Relaxed structures from a DFT study of the etch step CH3F(g) → CH3 (on 1 O) + F (on 2 Zn) (CH3F breaking its C-F bond) on bare wurtzite ZnO(10-10)

They can include metastable forms, forms that only their symmetry keeps from distorting, and reference structures, such as a clean host or a free molecule. Many lattices were held, and may come from another functional. Learned potentials proposed many of the starting structures, and made any amorphous part.

A slab (1 C, 1 F, 3 H, 64 O and 64 Zn atoms), relaxed in r2SCAN+rVV10 with the first 64 atoms held:
133
Lattice="12.9027 0 0 0 10.3924 0 0 0 25" pbc="T T F"
O 1.611 1.972 6
O 4.837 1.972 6
O 8.062 1.972 6
O 11.288 1.972 6
O 1.611 7.168 6
O 4.837 7.168 6
O 8.062 7.168 6
O 11.288 7.168 6
Zn 1.607 0.163 6.344
Zn 4.833 0.163 6.344
Zn 8.059 0.163 6.344
Zn 11.284 0.163 6.344
Zn 1.607 5.359 6.344
Zn 4.833 5.359 6.344
Zn 8.059 5.359 6.344
Zn 11.284 5.359 6.344
Zn 3.224 2.578 6.815
Zn 6.45 2.578 6.815
Zn 9.675 2.578 6.815
Zn 12.901 2.578 6.815
Zn 3.224 7.774 6.815
Zn 6.45 7.774 6.815
Zn 9.675 7.774 6.815
Zn 12.901 7.774 6.815
O 3.22 4.541 6.964
O 6.446 4.541 6.964
O 9.671 4.541 6.964
O 12.897 4.541 6.964
O 3.22 9.737 6.964
O 6.446 9.737 6.964
O 9.671 9.737 6.964
O 12.897 9.737 6.964
O 0.003 1.941 8.765
O 3.228 1.941 8.765
O 6.454 1.941 8.765
O 9.68 1.941 8.765
O 0.003 7.137 8.765
O 3.228 7.137 8.765
O 6.454 7.137 8.765
O 9.68 7.137 8.765
Zn -0.001 5.179 8.878
Zn 3.225 5.179 8.878
Zn 6.45 5.179 8.878
Zn 9.676 5.179 8.878
Zn -0.001 10.376 8.878
Zn 3.225 10.376 8.878
Zn 6.45 10.376 8.878
Zn 9.676 10.376 8.878
Zn 1.616 2.556 9.675
Zn 4.841 2.556 9.675
Zn 8.067 2.556 9.675
Zn 11.293 2.556 9.675
Zn 1.616 7.752 9.675
Zn 4.841 7.752 9.675
Zn 8.067 7.752 9.675
Zn 11.293 7.752 9.675
O 1.612 4.53 9.758
O 4.838 4.53 9.758
O 8.064 4.53 9.758
O 11.289 4.53 9.758
O 1.612 9.726 9.758
O 4.838 9.726 9.758
O 8.064 9.726 9.758
O 11.289 9.726 9.758
O 1.625 1.928 11.557
O 4.851 1.935 11.562
O 8.084 1.932 11.562
O 11.316 1.936 11.566
Zn 1.63 5.15 11.644
Zn 4.859 5.15 11.643
Zn 8.08 5.149 11.649
Zn 11.305 5.148 11.645
O 1.63 7.127 11.56
O 4.858 7.126 11.559
O 8.081 7.126 11.561
O 11.306 7.126 11.559
Zn 1.632 10.346 11.648
Zn 8.083 10.347 11.646
Zn 4.855 10.351 11.646
Zn 11.311 10.353 11.646
Zn 6.468 2.579 12.439
Zn 9.7 2.579 12.443
Zn 0.017 7.779 12.44
Zn 3.246 7.777 12.44
Zn 6.469 7.773 12.445
Zn 9.696 7.775 12.442
Zn 0.03 2.573 12.472
Zn 3.229 2.575 12.454
O 0.014 4.536 12.555
O 3.245 4.538 12.556
O 6.466 4.539 12.574
O 9.691 4.539 12.569
O 0.017 9.738 12.568
O 3.244 9.735 12.567
O 6.468 9.733 12.563
O 9.696 9.735 12.563
O 0.032 1.945 14.381
O 3.236 1.947 14.354
O 6.477 1.942 14.356
O 9.7 1.942 14.361
O 0.014 7.132 14.35
O 3.255 7.129 14.351
O 6.465 7.132 14.363
O 9.696 7.135 14.358
Zn 0.02 5.162 14.495
Zn 3.242 5.159 14.496
Zn 6.453 5.167 14.529
Zn 9.694 5.171 14.523
Zn 0.024 10.373 14.525
Zn 3.239 10.38 14.524
Zn 6.472 10.37 14.511
Zn 9.698 10.369 14.515
Zn 4.855 2.747 14.964
Zn 8.089 2.766 14.976
Zn 11.317 2.759 14.982
Zn 1.635 7.942 14.962
Zn 4.855 7.971 14.971
Zn 8.082 7.955 14.973
Zn 11.312 7.96 14.972
Zn 1.638 2.731 15.115
O 1.629 4.589 15.334
O 8.076 4.573 15.348
O 11.31 4.569 15.345
O 1.633 9.747 15.339
O 4.858 9.776 15.343
O 8.083 9.763 15.338
O 11.309 9.766 15.343
O 4.843 4.553 15.368
F 1.963 2.232 17.213
H 3.352 3.665 17.642
H 1.643 4.123 17.896
C 2.383 3.335 18.017
H 2.442 2.961 19.037

A slab (1 C, 1 F, 3 H, 64 O and 64 Zn atoms), relaxed in r2SCAN+rVV10 with the first 64 atoms held:
133
Lattice="12.9027 0 0 0 10.3924 0 0 0 25" pbc="T T F"
O 1.611 1.972 6
O 4.837 1.972 6
O 8.062 1.972 6
O 11.288 1.972 6
O 1.611 7.168 6
O 4.837 7.168 6
O 8.062 7.168 6
O 11.288 7.168 6
Zn 1.607 0.163 6.344
Zn 4.833 0.163 6.344
Zn 8.059 0.163 6.344
Zn 11.284 0.163 6.344
Zn 1.607 5.359 6.344
Zn 4.833 5.359 6.344
Zn 8.059 5.359 6.344
Zn 11.284 5.359 6.344
Zn 3.224 2.578 6.815
Zn 6.45 2.578 6.815
Zn 9.675 2.578 6.815
Zn 12.901 2.578 6.815
Zn 3.224 7.774 6.815
Zn 6.45 7.774 6.815
Zn 9.675 7.774 6.815
Zn 12.901 7.774 6.815
O 3.22 4.541 6.964
O 6.446 4.541 6.964
O 9.671 4.541 6.964
O 12.897 4.541 6.964
O 3.22 9.737 6.964
O 6.446 9.737 6.964
O 9.671 9.737 6.964
O 12.897 9.737 6.964
O 0.003 1.941 8.765
O 3.228 1.941 8.765
O 6.454 1.941 8.765
O 9.68 1.941 8.765
O 0.003 7.137 8.765
O 3.228 7.137 8.765
O 6.454 7.137 8.765
O 9.68 7.137 8.765
Zn -0.001 5.179 8.878
Zn 3.225 5.179 8.878
Zn 6.45 5.179 8.878
Zn 9.676 5.179 8.878
Zn -0.001 10.376 8.878
Zn 3.225 10.376 8.878
Zn 6.45 10.376 8.878
Zn 9.676 10.376 8.878
Zn 1.616 2.556 9.675
Zn 4.841 2.556 9.675
Zn 8.067 2.556 9.675
Zn 11.293 2.556 9.675
Zn 1.616 7.752 9.675
Zn 4.841 7.752 9.675
Zn 8.067 7.752 9.675
Zn 11.293 7.752 9.675
O 1.612 4.53 9.758
O 4.838 4.53 9.758
O 8.064 4.53 9.758
O 11.289 4.53 9.758
O 1.612 9.726 9.758
O 4.838 9.726 9.758
O 8.064 9.726 9.758
O 11.289 9.726 9.758
O 1.592 1.93 11.538
O 4.871 1.923 11.534
O 8.037 1.952 11.595
O 11.306 1.96 11.597
Zn 4.871 5.144 11.636
Zn 11.278 5.145 11.639
Zn 1.592 5.176 11.611
O 1.597 7.141 11.562
O 4.854 7.119 11.56
O 8.065 7.116 11.561
O 11.296 7.126 11.568
Zn 4.847 10.348 11.646
Zn 1.629 10.354 11.644
Zn 8.049 10.367 11.646
Zn 11.282 10.372 11.64
Zn 8.055 5.132 11.658
Zn 3.239 2.586 12.371
Zn 3.234 7.755 12.43
Zn 9.672 7.773 12.445
Zn 12.896 7.809 12.445
Zn 0.039 2.554 12.522
Zn 9.664 2.582 12.466
O 3.206 4.556 12.502
Zn 6.461 7.775 12.458
O 3.232 9.701 12.534
O 9.673 9.738 12.55
Zn 6.407 2.549 12.562
O 0.009 4.53 12.558
O 6.45 4.518 12.58
O 9.684 4.545 12.58
O 6.453 9.737 12.58
O 12.9 9.765 12.564
O 3.244 1.931 14.167
O 3.195 7.088 14.348
O 9.669 1.956 14.394
Zn 3.31 5.123 14.378
Zn 12.842 5.175 14.416
O 0.022 7.135 14.369
O 6.452 7.094 14.358
O 9.691 7.136 14.367
Zn 0.006 0.024 14.504
Zn 3.265 0.008 14.466
O 0.085 2.015 14.477
O 6.346 1.964 14.496
Zn 6.433 5.111 14.544
Zn 9.683 5.164 14.538
Zn 6.425 10.383 14.544
Zn 9.661 10.373 14.497
Zn 8.014 2.73 15.02
Zn 11.296 2.741 15.019
Zn 4.827 7.899 14.968
Zn 8.05 7.941 14.97
Zn 1.634 8.013 14.951
Zn 11.3 7.982 14.964
Zn 1.773 2.485 15.313
Zn 4.658 2.661 15.341
O 8.076 4.552 15.348
O 4.821 9.704 15.324
O 1.631 9.814 15.303
O 8.058 9.754 15.321
O 11.295 9.793 15.309
O 1.612 4.549 15.366
O 4.811 4.554 15.351
O 11.318 4.566 15.367
F 3.133 2.383 16.704
C 1.649 5.051 16.721
H 1.713 6.15 16.714
H 2.522 4.65 17.239
H 0.731 4.767 17.245

A slab (1 C, 1 F, 3 H, 64 O and 64 Zn atoms), relaxed in r2SCAN+rVV10 with the first 64 atoms held:
133
Lattice="12.9027 0 0 0 10.3924 0 0 0 25" pbc="T T F"
O 1.611 1.972 6
O 4.837 1.972 6
O 8.062 1.972 6
O 11.288 1.972 6
O 1.611 7.168 6
O 4.837 7.168 6
O 8.062 7.168 6
O 11.288 7.168 6
Zn 1.607 0.163 6.344
Zn 4.833 0.163 6.344
Zn 8.059 0.163 6.344
Zn 11.284 0.163 6.344
Zn 1.607 5.359 6.344
Zn 4.833 5.359 6.344
Zn 8.059 5.359 6.344
Zn 11.284 5.359 6.344
Zn 3.224 2.578 6.815
Zn 6.45 2.578 6.815
Zn 9.675 2.578 6.815
Zn 12.901 2.578 6.815
Zn 3.224 7.774 6.815
Zn 6.45 7.774 6.815
Zn 9.675 7.774 6.815
Zn 12.901 7.774 6.815
O 3.22 4.541 6.964
O 6.446 4.541 6.964
O 9.671 4.541 6.964
O 12.897 4.541 6.964
O 3.22 9.737 6.964
O 6.446 9.737 6.964
O 9.671 9.737 6.964
O 12.897 9.737 6.964
O 0.003 1.941 8.765
O 3.228 1.941 8.765
O 6.454 1.941 8.765
O 9.68 1.941 8.765
O 0.003 7.137 8.765
O 3.228 7.137 8.765
O 6.454 7.137 8.765
O 9.68 7.137 8.765
Zn -0.001 5.179 8.878
Zn 3.225 5.179 8.878
Zn 6.45 5.179 8.878
Zn 9.676 5.179 8.878
Zn -0.001 10.376 8.878
Zn 3.225 10.376 8.878
Zn 6.45 10.376 8.878
Zn 9.676 10.376 8.878
Zn 1.616 2.556 9.675
Zn 4.841 2.556 9.675
Zn 8.067 2.556 9.675
Zn 11.293 2.556 9.675
Zn 1.616 7.752 9.675
Zn 4.841 7.752 9.675
Zn 8.067 7.752 9.675
Zn 11.293 7.752 9.675
O 1.612 4.53 9.758
O 4.838 4.53 9.758
O 8.064 4.53 9.758
O 11.289 4.53 9.758
O 1.612 9.726 9.758
O 4.838 9.726 9.758
O 8.064 9.726 9.758
O 11.289 9.726 9.758
O 1.623 1.93 11.559
O 4.839 1.94 11.568
O 8.077 1.931 11.562
O 11.313 1.936 11.566
Zn 1.62 5.15 11.645
Zn 4.852 5.148 11.644
Zn 11.296 5.147 11.644
Zn 8.074 5.151 11.646
O 1.619 7.128 11.56
O 4.852 7.126 11.558
O 8.071 7.129 11.562
O 11.294 7.125 11.558
Zn 1.616 10.35 11.643
Zn 8.07 10.346 11.648
Zn 4.848 10.358 11.641
Zn 11.302 10.354 11.646
Zn 6.462 2.578 12.442
Zn 9.697 2.576 12.444
Zn 0.003 7.776 12.438
Zn 3.237 7.77 12.436
Zn 6.46 7.776 12.446
Zn 9.685 7.775 12.444
Zn 0.028 2.577 12.477
Zn 3.218 2.582 12.469
O 0.005 4.538 12.554
O 3.237 4.542 12.555
O 6.462 4.539 12.566
O 9.683 4.537 12.564
O 0.009 9.736 12.57
O 3.234 9.732 12.554
O 6.454 9.738 12.57
O 9.686 9.736 12.564
O 3.25 7.138 14.349
O 12.9 7.129 14.347
O 0.033 1.945 14.381
O 3.228 1.945 14.375
O 6.467 1.942 14.36
O 9.695 1.941 14.362
O 6.458 7.145 14.364
O 9.686 7.136 14.359
Zn 0.009 5.158 14.502
Zn 3.234 5.166 14.502
Zn 6.461 5.177 14.516
Zn 9.689 5.169 14.516
Zn 0.016 10.376 14.522
Zn 3.229 10.373 14.481
Zn 6.453 10.372 14.523
Zn 9.689 10.369 14.517
Zn 4.849 2.765 14.961
Zn 8.083 2.765 14.975
Zn 11.315 2.753 14.987
Zn 1.62 7.927 14.954
Zn 4.848 7.974 14.978
Zn 8.077 7.962 14.977
Zn 11.3 7.96 14.975
Zn 1.63 2.744 15.145
O 1.623 4.597 15.326
O 4.848 4.571 15.339
O 8.072 4.573 15.342
O 11.299 4.565 15.338
O 1.63 9.735 15.334
O 8.071 9.77 15.341
O 11.303 9.767 15.345
O 4.832 9.782 15.36
F 1.683 2.006 17.177
H 2.26 0.069 17.357
H 3.582 1.282 17.389
C 2.576 1.04 17.733
H 2.494 1.137 18.814

A slab (1 C, 1 F, 3 H, 64 O and 64 Zn atoms), relaxed in r2SCAN+rVV10 with the first 64 atoms held:
133
Lattice="12.9027 0 0 0 10.3924 0 0 0 25" pbc="T T F"
O 1.611 1.972 6
O 4.837 1.972 6
O 8.062 1.972 6
O 11.288 1.972 6
O 1.611 7.168 6
O 4.837 7.168 6
O 8.062 7.168 6
O 11.288 7.168 6
Zn 1.607 0.163 6.344
Zn 4.833 0.163 6.344
Zn 8.059 0.163 6.344
Zn 11.284 0.163 6.344
Zn 1.607 5.359 6.344
Zn 4.833 5.359 6.344
Zn 8.059 5.359 6.344
Zn 11.284 5.359 6.344
Zn 3.224 2.578 6.815
Zn 6.45 2.578 6.815
Zn 9.675 2.578 6.815
Zn 12.901 2.578 6.815
Zn 3.224 7.774 6.815
Zn 6.45 7.774 6.815
Zn 9.675 7.774 6.815
Zn 12.901 7.774 6.815
O 3.22 4.541 6.964
O 6.446 4.541 6.964
O 9.671 4.541 6.964
O 12.897 4.541 6.964
O 3.22 9.737 6.964
O 6.446 9.737 6.964
O 9.671 9.737 6.964
O 12.897 9.737 6.964
O 0.003 1.941 8.765
O 3.228 1.941 8.765
O 6.454 1.941 8.765
O 9.68 1.941 8.765
O 0.003 7.137 8.765
O 3.228 7.137 8.765
O 6.454 7.137 8.765
O 9.68 7.137 8.765
Zn -0.001 5.179 8.878
Zn 3.225 5.179 8.878
Zn 6.45 5.179 8.878
Zn 9.676 5.179 8.878
Zn -0.001 10.376 8.878
Zn 3.225 10.376 8.878
Zn 6.45 10.376 8.878
Zn 9.676 10.376 8.878
Zn 1.616 2.556 9.675
Zn 4.841 2.556 9.675
Zn 8.067 2.556 9.675
Zn 11.293 2.556 9.675
Zn 1.616 7.752 9.675
Zn 4.841 7.752 9.675
Zn 8.067 7.752 9.675
Zn 11.293 7.752 9.675
O 1.612 4.53 9.758
O 4.838 4.53 9.758
O 8.064 4.53 9.758
O 11.289 4.53 9.758
O 1.612 9.726 9.758
O 4.838 9.726 9.758
O 8.064 9.726 9.758
O 11.289 9.726 9.758
O 1.62 1.929 11.557
O 4.846 1.935 11.562
O 8.079 1.933 11.562
O 11.314 1.937 11.567
Zn 8.071 5.149 11.649
Zn 11.297 5.149 11.645
Zn 1.622 5.152 11.644
Zn 4.853 5.152 11.642
O 1.622 7.129 11.561
O 4.851 7.127 11.56
O 8.074 7.126 11.562
O 11.299 7.126 11.56
Zn 1.625 10.347 11.647
Zn 8.076 10.348 11.645
Zn 4.845 10.352 11.645
Zn 11.307 10.354 11.645
Zn 6.463 2.58 12.439
Zn 9.697 2.58 12.443
Zn 0.008 7.78 12.441
Zn 3.237 7.776 12.441
Zn 6.462 7.774 12.446
Zn 9.688 7.777 12.443
Zn 0.027 2.575 12.476
Zn 3.223 2.578 12.451
O 0.008 4.538 12.556
O 3.239 4.541 12.554
O 6.458 4.541 12.575
O 9.684 4.54 12.568
O 0.011 9.739 12.571
O 3.237 9.735 12.568
O 6.461 9.735 12.56
O 9.69 9.737 12.561
O 3.23 1.951 14.349
O 0.031 1.95 14.388
O 6.472 1.946 14.356
O 9.697 1.945 14.362
O 0.008 7.136 14.352
O 3.248 7.131 14.354
O 6.456 7.135 14.364
O 9.688 7.139 14.359
Zn 0.014 5.166 14.497
Zn 3.235 5.162 14.492
Zn 6.444 5.17 14.531
Zn 9.685 5.174 14.52
Zn 0.017 10.377 14.528
Zn 3.23 10.384 14.522
Zn 6.466 10.373 14.507
Zn 9.691 10.371 14.512
Zn 4.848 2.749 14.959
Zn 8.085 2.769 14.974
Zn 11.313 2.765 14.983
Zn 1.628 7.947 14.963
Zn 4.846 7.977 14.97
Zn 8.073 7.958 14.974
Zn 11.304 7.962 14.973
Zn 1.636 2.736 15.124
O 1.623 4.595 15.334
O 8.068 4.576 15.347
O 11.302 4.575 15.342
O 1.627 9.751 15.341
O 4.852 9.782 15.34
O 8.077 9.767 15.335
O 11.302 9.769 15.343
O 4.833 4.554 15.371
F 2.083 2.283 17.212
H 3.393 3.821 17.514
C 2.507 3.4 17.993
H 1.695 4.124 17.99
H 2.719 3.012 18.987
